Relaxed structures: Fd-3m Bi2Ru2O7(111) on Pnma TiSi(001)

1 cell of Bi2Ru2O7(111) on 2 of TiSi(001), with [1-10] along [010]; the film is strained by +3.4% and −0.1% in the plane and −0.6% along its normal. The learned potential PET-MAD placed the film on the substrate, for up to three pairs of terminations. DFT then relaxed up to 6 Å on each side of the interface, with the rest of the substrate held and the rest of the film rigid, and the same atoms of each slab alone.

The interface (8 Bi, 28 O, 8 Ru, 20 Si and 20 Ti atoms), relaxed in r2SCAN+rVV10:
84
Lattice="-7.2539 0 0 -3.6269 -6.4998 0 0 0 35.84" pbc="T T F"
Si -8.162 -6.284 6.593
Si -4.535 -6.284 6.593
Ti -6.35 -4.592 6.691
Ti -2.723 -4.592 6.691
Si -8.163 -2.946 7.518
Si -4.536 -2.946 7.518
Ti -6.349 -1.117 7.753
Ti -2.722 -1.117 7.753
Ti -8.162 -5.337 9.041
Ti -4.535 -5.337 9.041
Si -6.348 -3.519 9.075
Si -2.721 -3.519 9.075
Ti -8.161 -2.097 10.2
Ti -4.534 -2.097 10.2
Si -6.348 -0.286 10.152
Si -2.721 -0.286 10.152
Ti -6.347 -4.393 11.488
Ti -2.72 -4.393 11.488
Si -8.161 -6.214 11.571
Si -4.534 -6.214 11.571
Si -8.161 -2.964 12.621
Si -4.534 -2.964 12.621
Ti -6.352 -1.155 12.69
Ti -2.715 -1.157 12.688
Ti -8.166 -5.332 13.966
Ti -4.538 -5.311 13.981
Si -6.357 -3.537 14.133
Si -2.717 -3.536 14.135
Ti -4.539 -2.023 15.138
Si -6.363 -0.244 15.062
Si -2.718 -0.243 15.057
Ti -8.165 -2.048 15.155
Si -8.168 -6.231 16.465
Si -4.542 -6.218 16.468
Ti -6.346 -4.462 16.795
Ti -2.741 -4.462 16.787
Si -4.544 -2.921 17.41
Si -8.174 -2.966 17.564
Ti -6.467 -1.17 17.619
Ti -2.622 -1.167 17.607
O -6.18 -4.914 18.79
O -2.93 -4.916 18.795
O -4.558 -2.126 18.908
Ru -4.559 -6.12 19.035
Ru -6.444 -3 19.294
Ru -2.661 -3.007 19.283
Bi -8.179 -5.962 19.408
O -6.691 -0.908 19.526
O -2.423 -0.908 19.512
O -8.18 -3.742 19.959
O -4.634 -5.707 21.107
O -3.038 -3.105 21.271
O -6.028 -3.028 21.287
O -8.127 -6.122 21.552
Ru -4.537 -3.983 22.211
Bi -8.383 -3.967 22.333
Bi -6.188 -0.964 22.412
Bi -2.539 -0.446 22.35
O -8.127 -1.845 22.977
O -5.956 -4.896 23.306
O -3.127 -4.848 23.273
O -4.62 -2.306 23.306
O -3.09 -0.536 24.721
O -8.178 -4.381 24.795
O -5.936 -0.487 24.78
Ru -10.011 -5.097 25.188
Ru -4.553 -1.804 25.215
Ru -6.374 -5.119 25.273
Bi -8.28 -2.13 25.298
O -3.062 -3.131 25.627
O -4.545 -5.702 25.72
O -6.006 -3.145 25.776
O -6.81 -5.425 27.09
O -4.561 -1.401 27.118
O -9.675 -5.237 27.165
O -8.066 -2.044 27.478
Bi -4.367 -6.171 28.066
Bi -6.059 -2.773 28.131
Ru -8.028 -6.286 28.284
Bi -2.472 -3.351 28.42
O -4.424 -4.228 28.965
O -6.053 -0.577 28.974
O -8.21 -4.594 29.225
O -3.145 -0.513 29.261

The strained slab of Fd-3m Bi2Ru2O7(111) alone (8 Bi, 28 O and 8 Ru atoms), relaxed in r2SCAN+rVV10:
44
Lattice="-7.2539 0 0 -3.6269 -6.4998 0 0 0 24" pbc="T T F"
O -4.659 -2.272 6.844
O -6.048 -4.78 6.899
O -3.31 -4.761 6.951
Bi -4.622 -0.056 7.009
Ru -4.66 -6.018 7.328
Ru -2.869 -2.973 7.347
Ru -6.437 -2.978 7.368
O -2.545 -0.932 7.504
O -6.752 -0.938 7.653
O -8.279 -3.444 7.787
O -8.274 -6.149 9.069
O -4.643 -5.765 9.207
O -6.158 -3.121 9.239
O -3.161 -3.123 9.211
Bi -8.288 -4.001 10.051
Ru -4.638 -4.011 10.162
Bi -6.46 -0.721 10.169
Bi -2.868 -0.688 10.287
O -8.29 -1.867 10.753
O -3.168 -4.937 11.134
O -4.623 -2.218 11.149
O -6.114 -4.917 11.192
O -6.035 -0.49 12.637
O -3.189 -0.539 12.578
O -8.277 -4.384 12.652
Ru -2.856 -5.1 13.045
Ru -6.473 -5.122 13.13
Ru -4.652 -1.807 13.072
Bi -8.379 -2.133 13.155
O -3.161 -3.134 13.484
O -4.644 -5.705 13.577
O -6.104 -3.148 13.633
O -6.909 -5.428 14.947
O -9.774 -5.239 15.022
O -4.659 -1.404 14.975
O -8.164 -2.047 15.335
Bi -4.466 -6.174 15.923
Bi -6.157 -2.776 15.988
Ru -8.126 -6.289 16.141
Bi -2.571 -3.354 16.277
O -4.523 -4.231 16.822
O -6.152 -0.58 16.831
O -8.309 -4.597 17.082
O -3.243 -0.516 17.118

The interface (8 Bi, 28 O, 8 Ru, 20 Si and 20 Ti atoms), relaxed in r2SCAN+rVV10:
84
Lattice="-7.2539 0 0 -3.6269 -6.4998 0 0 0 36" pbc="T T F"
Si -8.162 -6.284 6.528
Si -4.535 -6.284 6.528
Ti -6.35 -4.592 6.626
Ti -2.723 -4.592 6.626
Si -8.163 -2.946 7.453
Si -4.536 -2.946 7.453
Ti -6.349 -1.117 7.688
Ti -2.722 -1.117 7.688
Ti -8.162 -5.337 8.976
Ti -4.535 -5.337 8.976
Si -6.348 -3.519 9.011
Si -2.721 -3.519 9.011
Ti -8.161 -2.097 10.136
Ti -4.534 -2.097 10.136
Si -6.348 -0.286 10.087
Si -2.721 -0.286 10.087
Ti -6.347 -4.393 11.423
Ti -2.72 -4.393 11.423
Si -8.161 -6.214 11.506
Si -4.534 -6.214 11.506
Si -8.161 -2.964 12.556
Si -4.534 -2.964 12.556
Ti -6.346 -1.148 12.644
Ti -2.721 -1.149 12.645
Ti -8.162 -5.363 13.934
Ti -4.536 -5.366 13.955
Si -6.345 -3.532 13.977
Si -2.724 -3.533 13.976
Si -6.359 -0.303 15.071
Si -2.712 -0.303 15.072
Ti -8.163 -2.151 15.153
Ti -4.535 -2.149 15.184
Ti -6.335 -4.34 16.337
Ti -2.731 -4.34 16.336
Si -8.161 -6.181 16.516
Si -4.535 -6.204 16.601
Si -8.16 -3.066 17.738
Ti -6.282 -1.242 17.662
Ti -2.785 -1.245 17.664
Si -4.535 -3.147 17.779
O -8.138 -4.08 19.097
O -4.54 -3.706 19.356
O -6.188 -0.652 19.381
O -2.879 -0.651 19.383
Ru -4.534 -1.704 20.235
Bi -9.912 -4.979 20.502
Bi -6.399 -4.978 20.521
Bi -8.168 -1.791 20.496
O -4.523 -6.141 21.07
O -8.159 -6.424 21.273
O -6.017 -2.579 21.278
O -3.056 -2.589 21.278
O -9.655 -4.751 22.78
O -6.687 -4.735 22.789
O -8.168 -2.042 22.827
Bi -4.494 -6.194 23.336
Ru -8.159 -6.056 23.293
Ru -6.334 -2.757 23.264
Ru -2.744 -2.754 23.27
O -4.536 -3.409 23.731
O -6.002 -0.836 23.655
O -3.079 -0.843 23.673
O -8.181 -5.582 25.179
O -6.659 -3.043 25.191
O -2.403 -2.99 25.204
O -4.527 -6.081 25.642
Bi -4.59 -3.812 25.991
Ru -8.15 -3.888 26.198
Bi -2.706 -0.704 26.299
Bi -6.283 -0.539 26.366
O -6.646 -4.788 27.14
O -8.156 -2.061 27.109
O -9.621 -4.812 27.179
O -4.536 -1.91 27.348
O -2.308 -0.38 28.648
O -6.691 -0.402 28.682
Ru -6.414 -4.98 29.021
Ru -8.17 -1.742 29.001
Ru -9.866 -4.92 29.077
O -4.526 -4.311 29.107
O -6.696 -3.016 29.398
O -2.336 -3.005 29.417
Bi -4.629 -2.122 29.426
O -8.138 -5.447 29.523

The strained slab of Fd-3m Bi2Ru2O7(111) alone (8 Bi, 28 O and 8 Ru atoms), relaxed in r2SCAN+rVV10:
44
Lattice="-7.2539 0 0 -3.6269 -6.4998 0 0 0 24" pbc="T T F"
O -4.5 -3.136 6.795
O -6.026 -0.746 7.11
O -3.045 -0.732 7.102
O -8.067 -4.096 7.231
Bi -7.905 -1.838 7.903
Ru -4.505 -1.79 7.895
Bi -6.424 -5.25 7.976
Bi -9.817 -5.124 8.017
O -4.412 -6.329 8.792
O -8.151 -6.346 8.976
O -5.976 -2.487 9.001
O -3.243 -2.501 9.101
O -9.654 -4.768 10.424
O -8.169 -2.112 10.424
O -6.746 -4.716 10.463
Bi -4.439 -6.285 10.913
Ru -6.352 -2.823 10.905
Ru -2.751 -2.777 10.903
Ru -8.145 -6.021 10.957
O -6.027 -0.842 11.346
O -4.541 -3.416 11.414
O -3.087 -0.845 11.383
O -8.178 -5.604 12.831
O -6.656 -3.066 12.843
O -2.401 -3.013 12.856
O -4.524 -6.104 13.294
Bi -4.587 -3.835 13.643
Ru -8.148 -3.911 13.85
Bi -2.703 -0.727 13.951
Bi -6.28 -0.561 14.018
O -9.619 -4.835 14.831
O -6.643 -4.811 14.792
O -8.153 -2.084 14.761
O -4.533 -1.933 15
O -6.688 -0.424 16.334
O -2.305 -0.403 16.3
Ru -6.411 -5.003 16.673
Ru -9.863 -4.943 16.729
Ru -8.167 -1.764 16.653
O -4.524 -4.334 16.759
O -6.693 -3.038 17.05
O -2.333 -3.028 17.069
Bi -4.626 -2.145 17.078
O -8.135 -5.47 17.175
